Relaxed structures from a DFT study of an adlayer of tmeda on Ni/Si-terminated NiSi(111)

They can include metastable forms and reference structures, such as a clean host or a free molecule. Learned potentials proposed many of the starting structures, and made any amorphous part.

A slab (C12H32N4Ni56Si64), relaxed in rev-vdW-DF2 with the first 68 atoms held:
168
Lattice="12.7812 0 0 -2.3901 12.0786 0 0 0 27.5" pbc="T T F"
Si 12.391 1.375 6
Si 5.402 4.395 6
Si 11.195 7.415 6
Si 4.207 10.434 6
Ni 7.761 0.351 6.214
Ni 0.773 3.371 6.214
Ni 6.566 6.391 6.214
Ni -0.422 9.41 6.214
Si 2.795 2.331 6.349
Si 8.588 5.351 6.349
Si 1.6 8.37 6.349
Si 7.393 11.39 6.349
Si 8.068 2.721 6.425
Si 1.08 5.741 6.425
Si 6.873 8.76 6.425
Si -0.115 11.78 6.425
Ni 10.09 1.681 6.56
Ni 3.102 4.701 6.56
Ni 8.895 7.721 6.56
Ni 1.907 10.74 6.56
Si 5.46 0.657 6.774
Si 11.253 3.677 6.774
Si 4.265 6.697 6.774
Si 10.058 9.716 6.774
Ni 4.741 2.824 7.511
Ni 10.534 5.844 7.511
Ni 3.546 8.863 7.511
Ni 9.339 11.883 7.511
Ni 1.213 1.257 7.78
Ni 7.007 4.277 7.78
Ni 0.018 7.296 7.78
Ni 5.811 10.316 7.78
Si 7.483 0.404 8.517
Si 0.494 3.424 8.517
Si 6.288 6.443 8.517
Si -0.701 9.463 8.517
Ni 8.646 2.4 8.731
Ni 1.658 5.42 8.731
Ni 7.451 8.439 8.731
Ni 0.463 11.459 8.731
Si 10.668 1.36 8.866
Si 3.16 1.75 8.942
Si 3.68 4.379 8.866
Si 8.953 4.77 8.942
Si 9.473 7.399 8.866
Si 1.965 7.789 8.942
Si 2.485 10.419 8.866
Si 7.758 10.809 8.942
Ni 5.182 0.71 9.077
Ni 10.975 3.73 9.077
Ni 3.987 6.749 9.077
Ni 9.78 9.769 9.077
Si 6.345 2.706 9.291
Si -0.643 5.725 9.291
Si 5.15 8.745 9.291
Si -1.838 11.765 9.291
Ni -0.167 1.853 10.028
Ni 5.627 4.873 10.028
Ni -1.362 7.892 10.028
Ni 4.432 10.912 10.028
Ni 9.087 0.286 10.296
Ni 2.099 3.305 10.296
Ni 7.892 6.325 10.296
Ni 0.903 9.345 10.296
Si 8.368 2.453 11.033
Si 1.38 5.472 11.033
Si 7.173 8.492 11.033
Si 0.185 11.512 11.033
Ni 3.734 1.416 11.213
Ni 9.519 4.437 11.213
Ni 2.529 7.487 11.263
Ni 8.329 10.504 11.26
Si 5.762 0.373 11.422
Si 11.533 3.387 11.411
Si 4.539 6.405 11.412
Si 10.351 9.426 11.428
Si 11.026 0.792 11.456
Si 4.027 3.787 11.494
Si 9.819 6.808 11.49
Si 2.844 9.853 11.451
Ni 6.056 2.744 11.583
Ni -0.937 5.765 11.583
Ni 4.86 8.789 11.587
Ni -2.125 11.806 11.589
Si 1.447 1.727 11.787
Si 7.233 4.745 11.793
Si 0.24 7.758 11.767
Si 6.037 10.781 11.761
Ni 0.698 3.904 12.532
Ni 6.49 6.919 12.526
Ni 7.689 0.907 12.617
Ni -0.498 9.957 12.608
Ni 1.749 11.384 12.849
Ni 9.94 2.332 12.86
Ni 2.941 5.345 12.86
Ni 8.728 8.354 12.855
Si 3.42 1.387 13.585
Si 9.198 4.4 13.591
Si 2.19 7.385 13.649
Si 7.989 10.411 13.629
Ni 11.488 0.443 13.682
Ni 4.492 3.492 13.731
Ni 10.297 6.488 13.725
Ni 3.313 9.485 13.673
Si 5.249 8.361 13.943
Ni 5.635 10.648 13.946
Ni 1.049 1.598 13.978
Si 6.413 2.364 13.953
Si 11.907 2.831 13.986
Ni 6.834 4.636 13.986
Si -0.551 5.35 13.951
Si 4.9 5.864 14.004
Ni -0.16 7.635 13.954
Si 10.675 8.851 13.995
Si -1.763 11.403 13.951
Si 3.699 11.866 13.965
Si 1.119 9.57 14.246
Si 9.305 0.51 14.255
Si 2.265 3.529 14.27
Si 8.067 6.551 14.272
H 8.58 2.896 16.034
H 0.314 11.943 16.044
H 2.097 11.812 16.147
H 10.353 2.697 16.202
N 9.233 0.895 16.336
H 3.11 9.537 16.275
N 1.053 9.968 16.316
H 7.505 10.338 16.259
H 11.289 0.423 16.417
H 1.487 7.376 16.42
H 7.137 1.087 16.518
H 8.651 8.4 16.524
C 9.374 2.36 16.57
H 2.537 5.323 16.586
H -1.051 10.077 16.583
C 1.146 11.435 16.55
H -0.377 8.434 16.7
H 5.346 11.496 16.666
C 7.941 0.462 16.931
C 10.39 0.22 17.023
C 2.262 9.333 16.952
C -0.201 9.486 16.954
H 4.229 5.216 17.128
N 3.429 7.157 17.094
C 2.141 7.827 17.187
C 7.84 10.792 17.208
C 3.27 5.726 17.302
C 8.952 8.709 17.536
N 9.096 10.159 17.593
H 1.1 11.628 17.636
H 9.299 2.559 17.652
H 4.65 8.761 17.725
H 5.386 7.151 17.826
H 9.914 8.227 17.768
H 2.434 9.863 17.906
H 7.985 0.584 18.027
H 10.503 0.721 18.001
C 4.448 7.708 17.972
H -0.116 9.609 18.048
H 7.047 10.574 17.965
H 1.656 7.638 18.178
H 2.919 5.485 18.334
H 8.191 8.33 18.258
C 9.545 10.584 18.911
H 9.788 11.656 18.917
H 4.167 7.644 19.051
H 10.455 10.032 19.182
H 8.78 10.391 19.701

A slab (C18H48N6Ni56Si64), relaxed in rev-vdW-DF2 with the first 68 atoms held:
192
Lattice="12.7812 0 0 -2.3901 12.0786 0 0 0 27.5" pbc="T T F"
Si 12.391 1.375 6
Si 5.402 4.395 6
Si 11.195 7.415 6
Si 4.207 10.434 6
Ni 7.761 0.351 6.214
Ni 0.773 3.371 6.214
Ni 6.566 6.391 6.214
Ni -0.422 9.41 6.214
Si 2.795 2.331 6.349
Si 8.588 5.351 6.349
Si 1.6 8.37 6.349
Si 7.393 11.39 6.349
Si 8.068 2.721 6.425
Si 1.08 5.741 6.425
Si 6.873 8.76 6.425
Si -0.115 11.78 6.425
Ni 10.09 1.681 6.56
Ni 3.102 4.701 6.56
Ni 8.895 7.721 6.56
Ni 1.907 10.74 6.56
Si 5.46 0.657 6.774
Si 11.253 3.677 6.774
Si 4.265 6.697 6.774
Si 10.058 9.716 6.774
Ni 4.741 2.824 7.511
Ni 10.534 5.844 7.511
Ni 3.546 8.863 7.511
Ni 9.339 11.883 7.511
Ni 1.213 1.257 7.78
Ni 7.007 4.277 7.78
Ni 0.018 7.296 7.78
Ni 5.811 10.316 7.78
Si 7.483 0.404 8.517
Si 0.494 3.424 8.517
Si 6.288 6.443 8.517
Si -0.701 9.463 8.517
Ni 8.646 2.4 8.731
Ni 1.658 5.42 8.731
Ni 7.451 8.439 8.731
Ni 0.463 11.459 8.731
Si 10.668 1.36 8.866
Si 3.16 1.75 8.942
Si 3.68 4.379 8.866
Si 8.953 4.77 8.942
Si 9.473 7.399 8.866
Si 1.965 7.789 8.942
Si 2.485 10.419 8.866
Si 7.758 10.809 8.942
Ni 5.182 0.71 9.077
Ni 10.975 3.73 9.077
Ni 3.987 6.749 9.077
Ni 9.78 9.769 9.077
Si 6.345 2.706 9.291
Si -0.643 5.725 9.291
Si 5.15 8.745 9.291
Si -1.838 11.765 9.291
Ni -0.167 1.853 10.028
Ni 5.627 4.873 10.028
Ni -1.362 7.892 10.028
Ni 4.432 10.912 10.028
Ni 9.087 0.286 10.296
Ni 2.099 3.305 10.296
Ni 7.892 6.325 10.296
Ni 0.903 9.345 10.296
Si 8.368 2.453 11.033
Si 1.38 5.472 11.033
Si 7.173 8.492 11.033
Si 0.185 11.512 11.033
Ni 9.532 4.434 11.205
Ni 3.727 1.442 11.268
Ni 2.525 7.485 11.287
Ni 8.33 10.503 11.262
Si 5.746 0.371 11.422
Si 11.024 0.796 11.444
Si 11.557 3.39 11.412
Si 4.533 6.406 11.418
Si 10.351 9.424 11.428
Si 4.032 3.812 11.47
Si 9.819 6.809 11.483
Si 2.84 9.85 11.46
Ni 6.054 2.75 11.59
Ni -0.938 5.765 11.579
Ni 4.859 8.783 11.592
Ni -2.131 11.811 11.586
Si 1.442 1.72 11.755
Si 7.245 4.741 11.768
Si 0.238 7.758 11.775
Si 6.039 10.775 11.764
Ni 6.496 6.912 12.522
Ni 7.693 0.894 12.579
Ni 0.702 3.915 12.608
Ni -0.498 9.951 12.598
Ni 9.925 2.324 12.839
Ni 8.726 8.354 12.847
Ni 2.951 5.334 12.904
Ni 1.747 11.362 12.886
Si 3.375 1.324 13.648
Si 9.206 4.404 13.568
Si 7.974 10.398 13.634
Ni 11.461 0.431 13.676
Ni 4.505 3.442 13.696
Ni 10.28 6.496 13.72
Si 2.158 7.358 13.684
Ni 3.311 9.444 13.678
Ni 1.013 1.575 13.932
Si 6.432 2.332 13.943
Si 11.871 2.804 13.948
Ni 6.851 4.598 13.946
Si -0.577 5.376 13.924
Si -1.805 11.384 13.915
Si 3.724 11.852 13.943
Si 4.941 5.838 13.993
Ni -0.184 7.651 13.966
Si 5.27 8.355 13.951
Si 10.66 8.866 14.01
Ni 5.643 10.641 13.958
Si 9.28 0.521 14.242
Si 2.32 3.481 14.249
Si 8.058 6.547 14.267
Si 1.122 9.542 14.256
H 8.581 3.023 15.984
H 2.957 5.64 16.026
H 10.346 2.795 16.155
H 2.333 11.603 16.201
H -0.014 11.681 16.183
H 7.337 10.495 16.313
H 11.23 0.514 16.448
N 9.19 1.026 16.355
H 0.21 3.078 16.361
N 2.231 3.691 16.366
H 4.886 3.885 16.427
H 0.467 4.859 16.44
N 1.08 9.911 16.418
H 7.102 1.267 16.509
C 9.363 2.489 16.541
H -0.799 7.904 16.499
H 8.394 8.525 16.507
H 3.192 10.066 16.486
H -1.029 10.257 16.503
H 3.692 2.152 16.602
H 1.722 7.91 16.592
H 1.987 1.637 16.667
H 5.273 11.669 16.703
C 0.824 3.883 16.789
C 3.014 4.889 16.834
C 2.31 10.66 16.766
C -0.086 10.754 16.768
C 7.888 0.637 16.949
H 7.028 4.626 16.88
C 2.695 2.419 16.974
H 10.948 5.984 16.999
C 10.325 0.346 17.058
N 5.301 5.779 17.119
C 4.469 4.589 17.171
C 1.113 8.617 17.18
C 7.728 10.929 17.25
H 7.319 6.309 17.356
H 3.82 7.243 17.445
C 6.658 5.446 17.514
C -0.254 8.004 17.456
C 8.753 8.805 17.51
H 9.295 2.728 17.619
N 8.97 10.243 17.577
H 2.49 5.299 17.713
H 5.491 7.767 17.718
H 9.695 8.275 17.694
C 4.792 6.926 17.848
H -0.079 10.99 17.849
H 0.776 3.857 17.892
H 2.314 10.872 17.852
H 7.92 0.782 18.044
H 10.45 0.857 18.032
C 11.349 5.994 18.025
N -0.143 6.675 18.049
H 6.96 10.738 18.041
H 2.701 2.512 18.074
H -0.846 8.677 18.118
H 1.637 8.818 18.131
H 4.534 4.104 18.177
H 8.006 8.46 18.265
H 11.473 4.953 18.363
H 6.713 5.133 18.585
H 10.6 6.475 18.695
H 4.681 6.729 18.942
C 9.487 10.633 18.878
H 9.76 11.699 18.888
H 10.393 10.051 19.105
C 0.397 6.701 19.399
H 1.42 7.105 19.411
H 8.751 10.454 19.7
H 0.437 5.677 19.798
H -0.227 7.313 20.095

A slab (C18H48N6Ni56Si64), relaxed in rev-vdW-DF2 with the first 68 atoms held:
192
Lattice="12.7812 0 0 -2.3901 12.0786 0 0 0 27.5" pbc="T T F"
Si 12.391 1.375 6
Si 5.402 4.395 6
Si 11.195 7.415 6
Si 4.207 10.434 6
Ni 7.761 0.351 6.214
Ni 0.773 3.371 6.214
Ni 6.566 6.391 6.214
Ni -0.422 9.41 6.214
Si 2.795 2.331 6.349
Si 8.588 5.351 6.349
Si 1.6 8.37 6.349
Si 7.393 11.39 6.349
Si 8.068 2.721 6.425
Si 1.08 5.741 6.425
Si 6.873 8.76 6.425
Si -0.115 11.78 6.425
Ni 10.09 1.681 6.56
Ni 3.102 4.701 6.56
Ni 8.895 7.721 6.56
Ni 1.907 10.74 6.56
Si 5.46 0.657 6.774
Si 11.253 3.677 6.774
Si 4.265 6.697 6.774
Si 10.058 9.716 6.774
Ni 4.741 2.824 7.511
Ni 10.534 5.844 7.511
Ni 3.546 8.863 7.511
Ni 9.339 11.883 7.511
Ni 1.213 1.257 7.78
Ni 7.007 4.277 7.78
Ni 0.018 7.296 7.78
Ni 5.811 10.316 7.78
Si 7.483 0.404 8.517
Si 0.494 3.424 8.517
Si 6.288 6.443 8.517
Si -0.701 9.463 8.517
Ni 8.646 2.4 8.731
Ni 1.658 5.42 8.731
Ni 7.451 8.439 8.731
Ni 0.463 11.459 8.731
Si 10.668 1.36 8.866
Si 3.16 1.75 8.942
Si 3.68 4.379 8.866
Si 8.953 4.77 8.942
Si 9.473 7.399 8.866
Si 1.965 7.789 8.942
Si 2.485 10.419 8.866
Si 7.758 10.809 8.942
Ni 5.182 0.71 9.077
Ni 10.975 3.73 9.077
Ni 3.987 6.749 9.077
Ni 9.78 9.769 9.077
Si 6.345 2.706 9.291
Si -0.643 5.725 9.291
Si 5.15 8.745 9.291
Si -1.838 11.765 9.291
Ni -0.167 1.853 10.028
Ni 5.627 4.873 10.028
Ni -1.362 7.892 10.028
Ni 4.432 10.912 10.028
Ni 9.087 0.286 10.296
Ni 2.099 3.305 10.296
Ni 7.892 6.325 10.296
Ni 0.903 9.345 10.296
Si 8.368 2.453 11.033
Si 1.38 5.472 11.033
Si 7.173 8.492 11.033
Si 0.185 11.512 11.033
Ni 9.526 4.433 11.214
Ni 3.731 1.445 11.262
Ni 2.531 7.484 11.259
Ni 8.331 10.502 11.252
Si 5.755 0.372 11.43
Si 11.551 3.389 11.419
Si 4.038 3.814 11.446
Si 4.543 6.409 11.42
Si 10.35 9.425 11.422
Si 2.843 9.852 11.448
Si 11.031 0.79 11.451
Si 9.823 6.803 11.489
Ni 6.061 2.746 11.585
Ni -0.932 5.762 11.593
Ni 4.862 8.786 11.585
Ni -2.123 11.803 11.6
Si 1.441 1.72 11.757
Si 7.242 4.744 11.79
Si 0.242 7.756 11.761
Si 6.039 10.776 11.758
Ni 6.498 6.911 12.526
Ni 7.696 0.891 12.596
Ni 0.695 3.923 12.616
Ni -0.502 9.956 12.609
Ni 8.722 8.345 12.848
Ni 9.928 2.319 12.851
Ni 2.957 5.348 12.869
Ni 1.753 11.38 12.861
Si 3.379 1.345 13.632
Si 9.207 4.399 13.588
Si 2.171 7.382 13.63
Si 7.983 10.398 13.611
Ni 11.487 0.428 13.68
Ni 4.514 3.447 13.65
Ni 10.278 6.495 13.732
Ni 3.328 9.472 13.656
Ni 1.031 1.595 13.938
Si 6.442 2.337 13.945
Ni -0.17 7.645 13.944
Si 5.28 8.357 13.943
Ni 5.639 10.64 13.945
Si 11.871 2.805 13.959
Ni 6.847 4.608 13.983
Si -0.584 5.372 13.97
Si 4.929 5.845 14.01
Si 10.662 8.851 13.975
Si -1.759 11.4 13.972
Si 3.711 11.859 13.987
Si 9.303 0.491 14.246
Si 2.331 3.527 14.217
Si 1.135 9.568 14.219
Si 8.051 6.549 14.3
H 8.657 2.901 16.07
H 1.21 5.604 16.149
H 2.965 5.779 16.12
H 7.912 10.282 16.146
H 1.94 11.763 16.08
H 10.422 2.638 16.205
N 2.292 3.808 16.308
N 1.104 9.856 16.315
H 0.183 11.743 16.259
N 9.243 0.879 16.361
H 4.407 3.889 16.403
H 3.214 9.695 16.412
H 11.291 0.405 16.476
H 1.261 1.978 16.523
H 0.222 3.429 16.511
H 2.33 8.146 16.505
H -0.999 9.716 16.511
H 7.164 1.173 16.56
H 3.703 2.25 16.554
C 9.439 2.335 16.595
C 2.138 5.261 16.632
H -0.127 8.156 16.553
H 9.369 8.632 16.58
C 1.116 11.313 16.657
H 5.284 11.551 16.652
C 3.587 3.302 16.84
C 2.331 9.192 16.833
C 1.172 3.015 16.874
C -0.102 9.202 16.883
C 10.376 0.163 17.044
C 7.937 0.495 16.951
C 7.854 10.725 17.153
H -0.475 5.568 17.353
C 9.138 8.758 17.649
H 6.867 10.423 17.57
H 9.39 2.538 17.68
H -1.384 11.715 17.74
H 3.592 3.376 17.939
H 8.239 8.142 17.881
H 2.343 9.22 17.933
H 1.208 3.032 17.974
H -0.071 9.237 17.984
N 8.944 10.172 17.959
H 7.99 0.579 18.052
H 10.46 0.61 18.053
C 2.131 5.605 18.134
H 9.983 8.366 18.236
C 1.273 11.64 18.156
H 2.285 12.041 18.332
C -0.274 5.894 18.384
H 3.076 6.109 18.395
N 1.041 6.51 18.494
N 2.705 0.566 18.611
H -1.044 6.633 18.649
C 1.356 0.028 18.705
H 2.093 4.685 18.763
H 1.193 10.723 18.785
H 0.661 0.824 19.014
H -0.389 5.017 19.063
C 8.705 10.344 19.385
H -1.104 11.281 19.452
H 8.606 11.408 19.644
H 7.78 9.819 19.722
H 4.116 1.591 19.786
C 1.244 7.049 19.828
C 3.119 1.135 19.883
H 2.214 7.567 19.882
H 9.554 9.938 19.954
H 0.448 7.772 20.063
H 2.407 1.917 20.189
H 1.231 6.26 20.617
H 3.162 0.377 20.7

A slab (C18H48N6Ni56Si64), relaxed in rev-vdW-DF2 with the first 68 atoms held:
192
Lattice="12.7812 0 0 -2.3901 12.0786 0 0 0 27.5" pbc="T T F"
Si 12.391 1.375 6
Si 5.402 4.395 6
Si 11.195 7.415 6
Si 4.207 10.434 6
Ni 7.761 0.351 6.214
Ni 0.773 3.371 6.214
Ni 6.566 6.391 6.214
Ni -0.422 9.41 6.214
Si 2.795 2.331 6.349
Si 8.588 5.351 6.349
Si 1.6 8.37 6.349
Si 7.393 11.39 6.349
Si 8.068 2.721 6.425
Si 1.08 5.741 6.425
Si 6.873 8.76 6.425
Si -0.115 11.78 6.425
Ni 10.09 1.681 6.56
Ni 3.102 4.701 6.56
Ni 8.895 7.721 6.56
Ni 1.907 10.74 6.56
Si 5.46 0.657 6.774
Si 11.253 3.677 6.774
Si 4.265 6.697 6.774
Si 10.058 9.716 6.774
Ni 4.741 2.824 7.511
Ni 10.534 5.844 7.511
Ni 3.546 8.863 7.511
Ni 9.339 11.883 7.511
Ni 1.213 1.257 7.78
Ni 7.007 4.277 7.78
Ni 0.018 7.296 7.78
Ni 5.811 10.316 7.78
Si 7.483 0.404 8.517
Si 0.494 3.424 8.517
Si 6.288 6.443 8.517
Si -0.701 9.463 8.517
Ni 8.646 2.4 8.731
Ni 1.658 5.42 8.731
Ni 7.451 8.439 8.731
Ni 0.463 11.459 8.731
Si 10.668 1.36 8.866
Si 3.16 1.75 8.942
Si 3.68 4.379 8.866
Si 8.953 4.77 8.942
Si 9.473 7.399 8.866
Si 1.965 7.789 8.942
Si 2.485 10.419 8.866
Si 7.758 10.809 8.942
Ni 5.182 0.71 9.077
Ni 10.975 3.73 9.077
Ni 3.987 6.749 9.077
Ni 9.78 9.769 9.077
Si 6.345 2.706 9.291
Si -0.643 5.725 9.291
Si 5.15 8.745 9.291
Si -1.838 11.765 9.291
Ni -0.167 1.853 10.028
Ni 5.627 4.873 10.028
Ni -1.362 7.892 10.028
Ni 4.432 10.912 10.028
Ni 9.087 0.286 10.296
Ni 2.099 3.305 10.296
Ni 7.892 6.325 10.296
Ni 0.903 9.345 10.296
Si 8.368 2.453 11.033
Si 1.38 5.472 11.033
Si 7.173 8.492 11.033
Si 0.185 11.512 11.033
Ni 2.538 7.455 11.227
Ni 3.73 1.44 11.262
Ni 9.515 4.465 11.277
Ni 8.327 10.507 11.263
Si 5.753 0.374 11.418
Si 11.025 0.796 11.444
Si 11.537 3.386 11.433
Si 4.564 6.406 11.421
Si 10.328 9.426 11.415
Si 4.033 3.811 11.469
Si 9.818 6.837 11.456
Si 2.822 9.845 11.47
Ni 6.051 2.744 11.6
Ni -0.946 5.769 11.563
Ni 4.848 8.787 11.567
Ni -2.126 11.802 11.573
Si 1.438 1.717 11.772
Si 7.224 4.746 11.779
Si 0.255 7.757 11.777
Si 6.042 10.773 11.754
Ni -0.487 9.927 12.5
Ni 0.707 3.903 12.565
Ni 6.5 6.943 12.601
Ni 7.646 0.9 12.668
Ni 9.933 2.32 12.869
Ni 2.935 5.341 12.865
Ni 8.748 8.361 12.89
Ni 1.756 11.387 12.886
Ni 11.523 0.394 13.633
Si 3.382 1.361 13.622
Si 2.189 7.403 13.609
Ni 4.463 3.468 13.728
Si 9.15 4.356 13.652
Ni 10.29 6.453 13.671
Ni 3.27 9.493 13.682
Si 7.952 10.378 13.65
Si 6.415 2.398 13.939
Si -0.57 5.341 13.866
Si 5.186 8.393 13.896
Ni 5.621 10.648 13.93
Si -1.684 11.375 13.92
Ni 1.05 1.591 13.974
Si 11.9 2.797 14.01
Ni 6.816 4.66 13.978
Si 4.885 5.855 13.965
Ni -0.153 7.612 13.964
Si 10.729 8.868 13.988
Si 3.662 11.806 14.1
Si 9.337 0.483 14.194
Si 2.26 3.544 14.28
Si 8.13 6.56 14.269
Si 1.037 9.568 14.272
H 2.775 6.073 16.107
H 4.554 1.423 16.225
H 8.503 2.69 16.233
H 1.333 11.919 16.207
H 11.488 0.634 16.282
N 9.37 0.746 16.321
H 10.275 2.645 16.312
H 0.525 5.602 16.324
H 5.938 6.909 16.297
H 6.711 8.522 16.293
H 9.237 8.631 16.269
H 1.463 1.313 16.414
H 6.882 1.54 16.353
N 8.051 6.892 16.439
H 11.023 7.027 16.385
H 5.854 11.086 16.4
N 3.425 11.846 16.405
H -0.089 3.935 16.469
N 2.026 4.135 16.499
H 4.013 4.857 16.533
H 8.276 11.157 16.558
C 4.53 0.422 16.678
C 9.356 2.18 16.699
H 7.217 4.981 16.697
C 6.741 7.517 16.738
H 4.267 9.905 16.652
H 2.501 9.977 16.654
C 10.647 0.151 16.798
C 0.677 4.637 16.826
H 8.996 5.027 16.775
C 2.999 5.218 16.759
H 0.159 8.069 16.918
C 6.891 0.617 16.959
C 9.105 7.809 16.994
C 3.408 10.496 16.997
C 5.879 12.038 16.96
H 3.381 2.667 17.113
C 8.081 5.554 17.07
H -0.709 11.279 17.128
C 10.476 7.216 17.322
C 1.417 1.813 17.398
C 2.377 3.002 17.398
H 0.364 2.147 17.529
H 4.34 0.497 17.764
H 9.321 2.281 17.8
H 2.936 5.529 17.82
H 6.601 7.585 17.834
H 10.723 0.296 17.891
H 0.585 4.771 17.922
H 10.393 6.248 17.864
H 8.684 8.246 17.917
H 6.61 0.901 17.993
C -0.119 8.027 17.983
H 6.191 11.825 17.998
N -1.559 8.19 18.126
H 3.4 10.567 18.103
C -1.045 11.586 18.129
H 8.034 5.652 18.17
H -2.153 11.482 18.158
N 1.798 0.858 18.44
H 2.449 3.419 18.423
H 0.244 7.068 18.419
H 0.399 8.847 18.505
H -0.63 10.883 18.866
C 10.847 8.144 19.529
H 9.767 8.307 19.657
H 0.211 1.279 19.814
C 1.326 1.258 19.756
H 1.697 2.257 20.022
H 11.104 7.164 20
H -1.408 8.935 20.082
H 1.692 0.548 20.513

A slab (C18H48N6Ni56Si64), relaxed in rev-vdW-DF2 with the first 68 atoms held:
192
Lattice="12.7812 0 0 -2.3901 12.0786 0 0 0 27.5" pbc="T T F"
Si 12.391 1.375 6
Si 5.402 4.395 6
Si 11.195 7.415 6
Si 4.207 10.434 6
Ni 7.761 0.351 6.214
Ni 0.773 3.371 6.214
Ni 6.566 6.391 6.214
Ni -0.422 9.41 6.214
Si 2.795 2.331 6.349
Si 8.588 5.351 6.349
Si 1.6 8.37 6.349
Si 7.393 11.39 6.349
Si 8.068 2.721 6.425
Si 1.08 5.741 6.425
Si 6.873 8.76 6.425
Si -0.115 11.78 6.425
Ni 10.09 1.681 6.56
Ni 3.102 4.701 6.56
Ni 8.895 7.721 6.56
Ni 1.907 10.74 6.56
Si 5.46 0.657 6.774
Si 11.253 3.677 6.774
Si 4.265 6.697 6.774
Si 10.058 9.716 6.774
Ni 4.741 2.824 7.511
Ni 10.534 5.844 7.511
Ni 3.546 8.863 7.511
Ni 9.339 11.883 7.511
Ni 1.213 1.257 7.78
Ni 7.007 4.277 7.78
Ni 0.018 7.296 7.78
Ni 5.811 10.316 7.78
Si 7.483 0.404 8.517
Si 0.494 3.424 8.517
Si 6.288 6.443 8.517
Si -0.701 9.463 8.517
Ni 8.646 2.4 8.731
Ni 1.658 5.42 8.731
Ni 7.451 8.439 8.731
Ni 0.463 11.459 8.731
Si 10.668 1.36 8.866
Si 3.16 1.75 8.942
Si 3.68 4.379 8.866
Si 8.953 4.77 8.942
Si 9.473 7.399 8.866
Si 1.965 7.789 8.942
Si 2.485 10.419 8.866
Si 7.758 10.809 8.942
Ni 5.182 0.71 9.077
Ni 10.975 3.73 9.077
Ni 3.987 6.749 9.077
Ni 9.78 9.769 9.077
Si 6.345 2.706 9.291
Si -0.643 5.725 9.291
Si 5.15 8.745 9.291
Si -1.838 11.765 9.291
Ni -0.167 1.853 10.028
Ni 5.627 4.873 10.028
Ni -1.362 7.892 10.028
Ni 4.432 10.912 10.028
Ni 9.087 0.286 10.296
Ni 2.099 3.305 10.296
Ni 7.892 6.325 10.296
Ni 0.903 9.345 10.296
Si 8.368 2.453 11.033
Si 1.38 5.472 11.033
Si 7.173 8.492 11.033
Si 0.185 11.512 11.033
Ni 9.531 4.432 11.209
Ni 3.728 1.444 11.262
Ni 2.526 7.484 11.276
Ni 8.332 10.503 11.257
Si 5.752 0.373 11.428
Si 11.031 0.79 11.45
Si 11.556 3.388 11.416
Si 4.534 6.406 11.418
Si 10.353 9.428 11.424
Si 2.843 9.852 11.449
Si 4.032 3.812 11.47
Si 9.817 6.809 11.485
Ni 6.055 2.749 11.592
Ni -0.941 5.766 11.573
Ni 4.861 8.784 11.585
Ni -2.121 11.808 11.603
Si 1.44 1.724 11.768
Si 7.246 4.74 11.772
Si 0.239 7.757 11.769
Si 6.039 10.776 11.76
Ni 6.498 6.909 12.514
Ni 7.694 0.892 12.593
Ni 0.703 3.922 12.607
Ni -0.503 9.958 12.614
Ni 9.931 2.321 12.845
Ni 8.721 8.35 12.845
Ni 2.951 5.342 12.896
Ni 1.751 11.376 12.864
Si 3.38 1.347 13.635
Si 9.202 4.399 13.578
Si 7.988 10.404 13.619
Ni 11.485 0.43 13.681
Ni 4.502 3.449 13.702
Ni 10.27 6.501 13.727
Si 2.159 7.366 13.666
Ni 3.326 9.461 13.657
Si 6.429 2.33 13.946
Si -0.596 5.378 13.908
Si 5.281 8.354 13.94
Ni 1.028 1.605 13.958
Si 11.876 2.809 13.955
Ni 6.848 4.599 13.954
Si 4.939 5.846 13.99
Ni -0.179 7.647 13.957
Si 10.657 8.859 13.988
Ni 5.644 10.64 13.95
Si -1.756 11.409 13.974
Si 3.714 11.85 13.976
Si 9.298 0.506 14.246
Si 1.137 9.553 14.228
Si 2.318 3.525 14.262
Si 8.045 6.548 14.279
H 8.741 2.98 16.002
H 3.148 5.684 16.149
H 10.484 2.644 16.21
H 7.612 10.337 16.187
H 2.167 11.691 16.181
H 0.383 11.817 16.188
H 0.099 3.523 16.309
H 3.221 9.518 16.327
N 1.135 9.852 16.337
N 9.222 0.946 16.359
N 2.193 3.819 16.399
H 4.905 3.802 16.39
H 0.619 5.237 16.379
H -0.3 8.32 16.45
H 11.244 0.374 16.507
H 7.155 1.335 16.527
H 8.926 8.551 16.49
C 9.476 2.394 16.57
H -0.948 9.958 16.602
C 1.244 11.299 16.633
H 1.68 1.8 16.661
H 3.434 2.124 16.718
H 2.227 8.069 16.676
H 5.197 11.693 16.652
C 0.814 4.225 16.76
H 7.077 4.389 16.787
C 7.892 0.63 16.938
C 3.114 4.888 16.914
C 2.334 9.146 16.861
C -0.129 9.299 16.931
C 2.449 2.498 17.024
C 10.311 0.196 17.07
C 4.527 4.415 17.229
C 7.694 10.774 17.195
N 5.439 5.535 17.391
H 9.395 2.625 17.648
C 6.786 5.041 17.624
C 8.797 8.7 17.573
H 7.495 5.881 17.654
H -1.041 6.772 17.699
H 6.732 10.549 17.71
H 1.273 11.469 17.724
H 2.645 5.307 17.821
H 0.712 4.213 17.86
H 7.843 8.209 17.877
H 2.436 9.323 17.944
N 8.802 10.123 17.89
H 7.935 0.73 18.038
H 10.409 0.658 18.07
H 2.397 2.586 18.124
H 4.522 3.776 18.149
H 9.62 8.194 18.096
H 4.075 6.958 18.151
C 5.033 6.486 18.411
H 5.787 7.283 18.479
C -0.127 9.158 18.454
H 6.863 4.467 18.58
C -0.715 6.836 18.748
H -1.154 9.374 18.825
N 0.328 7.84 18.911
H 0.52 9.921 18.915
H -0.33 5.852 19.048
C 8.725 10.324 19.33
H 4.931 6.017 19.421
H 11.172 7.059 19.377
H 8.779 11.393 19.582
H 9.568 9.82 19.823
H 7.779 9.914 19.761
C 0.781 7.884 20.292
H 1.608 8.602 20.395
H 1.148 6.892 20.594
H -0.027 8.18 21.003
